Relaxed structures: amorphous As27Ge18Si13Te34.4Se7.6

A learned potential made each cell by melting and quenching, and set its density. DFT then relaxed only the atoms.

A cell of the glass (As22Ge15Se6Si11Te28), relaxed in r2SCAN-D3:
82
Lattice="13.6072 0 0 0 13.6072 0 0 0 13.6072" pbc="T T T"
As 3.916 1.847 0.132
As 8.417 5.594 0.298
As 8.669 1.65 0.425
Te 3.422 5.66 0.378
Si 5.209 3.815 0.457
Ge 13.174 7.958 0.567
Te 2.569 11.809 0.683
Te 6.109 12.235 0.842
Te 12.139 5.586 0.922
Te 7.011 7.721 0.88
Se 10.853 2.391 1.108
Ge 8.628 12.882 1.107
Te 10.946 9.327 1.32
As 1.629 8.217 1.922
Se 6 3.79 2.576
Ge 5.267 6.162 3.174
Se 9.715 6.79 3.252
As 11.672 12.762 3.33
Te 1.103 10.284 3.434
Ge 12.047 10.342 3.566
Te 9.064 12.603 3.668
Te 8.883 2.923 4.233
Se 4.638 9.334 4.284
Te 13.204 2.837 4.416
Ge 8.403 8.547 4.422
Te 5.4 13.42 4.541
Te 2.927 5.631 4.588
Si 9.074 5.34 4.873
Te 12.946 7.081 5.089
Ge 11.149 8.965 5.448
Te 6.886 6.424 5.544
Si 4.974 11.199 5.544
Te 0.952 0.734 5.578
Ge 2.592 8.681 5.719
Ge 12.359 12.945 5.697
Ge 10.977 2.91 5.796
Te 3.715 3.865 6.569
As 10.782 5.296 6.607
Te 12.806 10.62 6.82
Ge 6.853 0.089 6.886
Te 2.902 11.307 7
Te 10.657 0.693 7.144
Te 6.926 10.881 7.143
As 0.891 5.364 7.56
Te 4.138 7.617 8.135
Ge 8.977 5.187 8.346
Se 8.483 7.546 8.584
Te 7.129 3.258 8.694
As 3.112 5.239 8.706
Te 4.923 0.526 8.811
Te 13.584 3.171 8.773
Ge 4.831 11.463 9.021
Te 13.115 7.008 9.186
Te 0.604 13.168 9.51
Te 10.136 11.87 9.552
As 2.838 8.915 10.04
Ge 12.476 4.771 10.498
As 9.958 4.781 10.611
Si 12.009 13.082 10.721
Si 7.82 7.518 10.757
As 11.114 1.669 10.871
Si 8.102 3.225 11.005
As 5.858 6.131 10.972
Ge 1.562 6.989 11.06
Se 7.574 9.769 11.29
As 9.986 10.055 11.417
Te 2.815 2.722 11.484
Si 1.669 0.486 11.623
As 8.855 1.071 11.644
As 3.427 12.481 11.869
As 9.651 6.714 12.061
As 0.325 8.966 12.094
As 4.213 9.257 12.118
As 5.394 0.285 12.483
Si 6.822 4.56 12.471
As 13.533 4.323 12.719
As 12.684 12.118 12.774
Si 12.229 2.243 12.883
Si 5.078 7.218 12.888
Ge 10.381 11.519 13.447
As 0.186 0.566 13.545
Si 2.229 9.447 13.487

A cell of the glass (As22Ge14Se6Si10Te28), relaxed in r2SCAN-D3:
80
Lattice="13.5127 0 0 0 13.5127 0 0 0 13.5127" pbc="T T T"
Te 13.002 10.517 0.037
Se 10.613 5.436 0.51
As 3.453 5.833 0.617
As 5.954 5.509 0.766
Ge 10.329 9.033 0.849
Ge 13.396 5.126 1.045
Te 9.471 1.75 1.285
Te 8.746 11.028 1.379
Te 3.131 11.479 1.377
Te 2.422 3.63 1.764
Te 6.153 3.186 1.953
Si 0.695 11.655 2.004
As 11.103 13.292 1.954
Te 0.15 0.578 2.178
Te 6.009 9.295 2.222
Te 0.585 7.142 2.724
Ge 9.566 4.86 2.775
Se 6.455 0.003 2.901
Ge 3.991 0.099 3.22
Te 9.941 7.703 3.164
Ge 3.602 9.623 3.349
Se 11.765 3.809 3.718
Ge 2.108 5.318 3.766
Te 0.117 10.425 4.098
Te 4.536 6.277 4.154
Ge 7.521 8.471 4.244
Si 5.812 4.09 4.311
Te 8.306 10.956 4.993
As 6.82 0.641 5.215
Te 4.043 11.708 5.248
As 12.04 0.067 5.39
As 0.937 0.727 5.446
As 4.899 2.181 5.466
Ge 11.138 2.36 5.46
Te 7.902 4.859 5.537
Si 1.532 11.921 5.582
Ge 8.608 2.357 5.784
Se 1.445 4.506 5.855
Ge 12.863 5.819 6.168
As 11.507 9.421 6.515
Si 9.289 10.012 7.094
As 7.993 8.042 7.519
Te 11.946 3.641 7.739
Si 5.406 2.678 7.769
As 1.393 11.18 7.824
Ge 0.77 0.092 7.861
Si 12.539 11.059 7.935
As 11.813 13.361 7.906
Te 4.63 4.956 8.185
Te 7.816 1.91 8.271
Se 0.226 6.983 8.327
Te 6.465 11.635 8.379
Si 11.893 8.244 8.514
As 6.069 9.087 8.804
As 9.009 11.71 8.762
Te 9.816 6.805 8.949
Te 4.317 1.001 9.313
As 0.726 3.75 9.25
Ge 1.765 1.462 9.584
Se 12.248 10.001 9.993
Te 6.489 6.125 10.531
As 3.806 6.851 10.669
Te 10.305 3.528 10.808
As 8.981 10.286 10.859
Si 6.734 9.614 11.051
Si 12.839 4.026 11.194
As 12.529 0.696 11.515
Te 1.471 13.364 11.645
As 3.424 4.683 11.909
Te 7.217 0.113 11.984
Te 0.249 6.24 12.047
As 9.715 8.1 11.967
Te 5.388 11.434 12.121
As 5.89 4.148 12.176
Ge 9.172 12.048 12.543
As 7.318 7.859 12.562
Te 3.806 8.542 12.583
As 13.094 2.59 13.074
Ge 11.502 12.682 13.128
Si 10.816 3.285 13.264

A cell of the glass (As22Ge15Se6Si11Te28), relaxed in r2SCAN-D3:
82
Lattice="13.6072 0 0 0 13.6072 0 0 0 13.6072" pbc="T T T"
Te 8.441 0.948 0.477
Te 3.249 9.499 0.511
As 10.92 4.212 0.616
As 10.152 10.996 0.64
Si 2.811 11.997 0.572
Te 5.012 13.256 0.576
Ge 13.393 3.788 0.918
As 6.437 11.147 1.113
Te 1.311 5.867 1.203
Se 12.874 8.971 1.41
Te 12.766 12.646 1.544
Si 8.506 12.263 1.617
Ge 10.123 2.11 2.073
Se 4.702 3.497 2.325
Si 10.979 5.88 2.333
Se 2.329 1.287 2.375
Ge 6.715 4.854 2.417
Si 10.913 9.654 2.358
As 9.473 7.685 2.53
As 1.664 12.602 2.615
Ge 13.05 6.987 2.673
Ge 0.219 2.296 2.863
Ge 6.505 7.271 3.379
Ge 11.836 0.81 3.546
Te 3.84 6.944 3.761
Te 8.575 3.244 3.956
As 8.744 12.574 3.966
Te 6.655 0.476 4.233
Si 3.756 4.451 4.186
As 11.629 10.984 4.284
As 10.78 4.694 4.388
Te 1.153 4.112 4.586
As 7.942 10.254 4.594
Si 9.602 6.751 4.746
Te 4.213 10.486 4.818
Te 0.272 9.907 5.043
As 13.184 7.428 5.199
Se 7.503 6.495 5.547
As 4.077 13.016 5.636
Si 10.065 9.986 5.739
Te 4.995 3.261 5.99
As 10.973 7.83 6.292
As 1.441 1.966 6.398
Si 7.352 10.829 6.847
Te 12.474 1.584 6.869
Te 2.813 7.376 7.12
Si 4.235 9.469 7.141
Te 1.81 12.69 7.072
Te 7.581 1.162 7.327
Ge 5.949 12.772 7.302
Se 9.486 11 7.742
Se 6.356 9.054 7.926
Te 9.857 4.43 8.079
As 0.557 4.964 8.077
Ge 4.137 4.385 8.282
As 1.971 3.02 8.549
Ge 12.265 3.515 8.621
Ge 3.153 11.077 8.614
As 12.981 9.702 9.12
As 12.361 7.314 9.553
Si 2.501 7.5 9.639
Te 5.01 12.538 9.745
As 1.695 9.677 10.081
Te 7.4 1.362 10.188
As 0.741 6.024 10.31
Te 5.406 3.268 10.382
Te 8.81 4.681 10.706
As 9.031 7.416 10.881
Te 11.502 0.021 10.993
Ge 12.017 2.797 10.986
Te 4.589 7.177 11.003
Te 11.596 10.521 11.253
Ge 4.44 9.823 11.64
As 11.362 7.424 11.834
Si 11.147 4.894 11.875
As 1.757 12.368 12.092
Te 0.739 2.59 12.315
Te 7.138 10.377 12.283
Ge 0.825 10.008 12.466
Ge 13.444 0.056 12.739
Te 7.592 7.498 13.056
Te 7.346 4.473 13.554

A cell of the glass (As22Ge15Se6Si10Te28), relaxed in r2SCAN-D3:
81
Lattice="13.5611 0 0 0 13.5611 0 0 0 13.5611" pbc="T T T"
As 7.164 11.69 0.196
Te 11.135 10.199 0.325
Te 1.114 11.002 0.343
Ge 8.351 0.372 0.372
Te 2.502 13.378 0.534
As 12.049 0.696 0.965
Te 4.931 2.296 1.331
Ge 9.355 2.773 1.527
Te 3.727 8.697 1.46
Te 11.321 6.896 1.606
Ge 8.822 10.533 1.573
Ge 3.668 6.136 1.745
Ge 0.175 3.624 1.765
Ge 11.843 12.042 2.039
As 7.919 8.325 2.135
As 11.398 4.324 2.184
Te 5.775 11.884 2.384
Se 7.981 4.637 2.458
Te 1.176 5.922 2.802
As 0.552 11.595 2.848
Si 6.059 3.731 3.068
Ge 5.774 9.283 3.142
Te 9.603 12.269 3.404
Te 1.228 2.09 3.613
Se 5.069 5.744 3.599
Te 0.118 9.321 4.067
Ge 11.11 4.551 4.665
Si 1.285 4.304 4.834
Se 5.902 2.296 4.854
Te 10.268 7.02 5.128
Te 9.828 2.336 5.16
Se 13.271 12.878 5.618
Te 3.659 8.302 5.92
Si 7.625 3.156 6.097
Si 0.502 10.813 6.051
As 12.98 4.838 6.219
As 10.643 10.27 6.242
As 3.128 4.764 6.259
Se 7.066 5.343 6.372
Te 2.842 0.761 6.848
Se 6.952 9.917 6.909
Te 2.911 10.823 6.882
As 1.912 6.779 7.119
Ge 9.032 6.343 7.339
Ge 11.382 12.487 7.286
As 13.154 2.86 7.715
As 6.821 13.501 7.666
Ge 2.037 3.131 7.774
Si 9.04 9.97 7.94
Te 12.586 10.024 8.018
As 7.72 2.225 8.255
Si 4.753 0.889 8.453
As 5.457 3.11 8.855
Te 10.157 4.567 8.875
Si 6.582 8.868 8.954
As 12.207 6.26 9.082
As 8.844 8.005 9.215
Ge 2.822 6.494 9.399
Te 5.474 6.637 9.43
Si 13.393 4.253 9.728
Si 7.208 12.52 9.804
Te 9.506 11.528 9.951
As 2.236 4.14 10.054
Te 5.511 10.689 10.377
Te 3.758 0.24 10.709
Te 13.547 0.3 10.687
As 11.277 1.615 11.004
Ge 5.342 2.279 11.189
Te 2.034 8.208 11.16
Te 7.648 0.967 11.38
Te 12.088 7.276 11.498
As 12.345 3.709 11.899
Ge 4.542 7.765 12.373
Te 9.151 3.973 12.577
As 10.606 13.47 12.722
Ge 9.943 6.479 12.918
As 0.957 3.172 13.019
As 5.658 3.969 13.019
As 3.645 5.404 12.98
Si 0.425 0.86 13.121
Te 7.676 7.946 13.11

A cell of the glass (As22Ge14Se6Si11Te28), relaxed in r2SCAN-D3:
81
Lattice="13.5592 0 0 0 13.5592 0 0 0 13.5592" pbc="T T T"
Te 9.814 11.973 0.059
As 1.727 8.619 0.439
Te 12.107 1.728 0.709
As 5.635 3.478 1.141
Te 5.552 7.377 1.23
Te 11.321 5.837 1.404
Te 2.892 0.948 1.563
Te 1.872 5.264 1.617
Ge 7.72 4.64 1.771
Si 3.178 7.429 1.932
As 6.828 0.401 2.022
As 4.877 10.832 2.21
As 8.518 12.261 2.355
Se 9.337 3.08 2.694
Si 4.691 13.125 2.694
Te 12.164 13.443 2.718
Se 1.23 10.983 2.757
Si 13.335 5.937 2.901
Te 10.744 9.027 3.198
As 7.032 10.554 3.451
Ge 1.207 13.357 3.505
Te 7.716 6.432 3.681
Ge 7.771 1.771 3.839
As 13.159 8.187 3.794
Si 3.152 10.38 3.807
Te 3.132 7.917 4.398
As 13.24 4.608 4.851
Te 5.738 3.165 4.959
As 1.819 3.803 5.052
As 4.746 13.479 5.053
Si 6.826 12.291 5.236
As 8.789 0.143 5.331
Ge 9.983 9.728 5.75
Te 3.344 11.521 6.029
Te 11.757 1.849 6.141
Ge 6.945 5.355 6.067
As 13.049 7.244 6.116
Te 7.319 8.96 6.208
Te 10.527 7.306 6.697
Te 9.211 4.048 6.793
Te 0.315 9.62 7.059
Ge 8.266 1.661 7.241
As 5.782 1.829 7.336
Si 1.306 3.474 7.338
Se 7.003 11.274 7.284
Te 12.854 13.191 7.335
As 12.565 3.719 7.86
Se 2.386 1.695 8.392
Se 2.247 5.202 8.582
Te 4.148 8.646 8.906
Te 5.863 3.678 9.138
Ge 11.759 0.514 9.52
Te 9.092 0.648 9.55
Si 3.34 3.43 9.536
Si 0.162 8.946 9.465
Te 8.089 6.736 9.567
As 12.363 6.939 9.672
As 10.106 10.303 9.687
As 12.881 2.657 10.052
Si 10.215 8.004 10.373
Si 2.297 8.862 10.604
Ge 6.035 8.049 10.674
Ge 12.308 10.36 10.786
Te 10.849 3.84 11.32
Te 12.82 12.783 11.536
Te 6.574 10.324 11.832
Si 9.075 10.248 11.852
Te 2.866 3.285 12.016
Ge 13.137 6.927 11.99
Se 5.813 0.436 12.067
As 2.176 7.034 12.136
Ge 3.377 0.512 12.309
As 5.684 4.262 12.333
Ge 4.871 6.609 12.407
Te 2.634 10.591 12.471
Ge 9.89 1.229 12.749
As 9.998 8.25 12.785
Te 8.184 5.467 12.855
As 12.734 4.72 13.047
As 12.288 9.118 12.965
Ge 7.187 1.779 13.544

A cell of the glass (As22Ge15Se6Si10Te28), relaxed in r2SCAN-D3:
81
Lattice="13.5611 0 0 0 13.5611 0 0 0 13.5611" pbc="T T T"
Te 3.921 1.426 0.407
As 0.957 12.842 0.421
Te 7.516 1.887 0.615
Si 11.462 2.818 0.627
Te 0.773 5.538 0.667
Si 5.42 7.793 0.897
As 3.402 12.46 0.947
Si 9.869 1.013 0.997
Te 10.135 4.948 1.123
Ge 12.045 6.773 1.183
Te 10.592 10.837 1.602
Ge 0.116 2.517 1.732
Te 1.761 9.345 1.72
Se 7.313 8.092 2.182
Te 6.504 11.857 2.325
Te 5.123 4.55 2.496
As 3.585 7.496 2.466
Te 0.066 13.545 2.84
As 7.338 3.245 2.927
Te 10.188 0.322 3.426
Si 12.238 6.954 3.615
Si 6.497 9.66 3.631
Te 3.281 12.895 3.568
Ge 0.549 3.636 3.981
Ge 2.62 10.337 3.956
Ge 7.675 13.316 4.135
Ge 6.157 1.682 4.527
As 4.419 8.728 4.481
Te 10.134 6.036 4.617
As 0.65 6.066 4.645
Te 11.923 9.335 4.651
Te 2.974 2.991 4.826
Se 12.535 2.272 5.143
As 8.325 9.828 5.181
Te 0.746 10.357 5.804
As 7.783 11.985 6.19
Te 7.617 2.828 6.499
Ge 11.239 7.424 6.546
Si 13.392 6.305 6.943
Te 10.266 12.509 6.861
As 3.849 11.376 6.979
As 4.868 0.004 7.149
As 7.409 8.47 7.097
Si 13.366 2.504 7.252
Ge 2.131 3.025 7.272
Ge 10.186 1.405 7.928
As 1.775 7.328 7.918
As 5.179 5.483 8.122
As 9.357 7.215 8.09
Te 12.202 4.488 8.254
Ge 2.768 5.109 8.414
Ge 3.321 1.278 8.515
Te 12.807 0.546 8.627
Si 6.354 3.448 8.631
As 1.913 11.335 8.577
Te 7.566 10.174 9.097
As 4.092 10.264 9.147
As 6.083 13.38 9.296
Se 11.641 9.842 9.478
Si 9.616 8.876 9.776
As 5.131 1.991 10.017
As 2.269 13.279 10.071
Te 8.291 3.937 10.217
Te 5.519 6.944 10.289
Te 9.052 1.289 10.426
Ge 1.523 7.704 10.462
As 4.431 12.181 10.683
Te 2.432 4.19 10.931
Se 12.843 6.806 10.935
Te 12.022 2.993 11.705
Te 1.279 10.058 11.672
Ge 12.294 10.312 11.737
Si 0.13 4.906 11.834
Ge 3.448 6.745 12.005
Se 11.823 12.672 11.975
Te 8.988 8.209 12.122
Se 4.977 9.138 12.766
As 9.775 12.482 13.238
As 1.393 1.678 13.289
Ge 11.115 8.9 13.443
Te 5.877 5.452 13.531
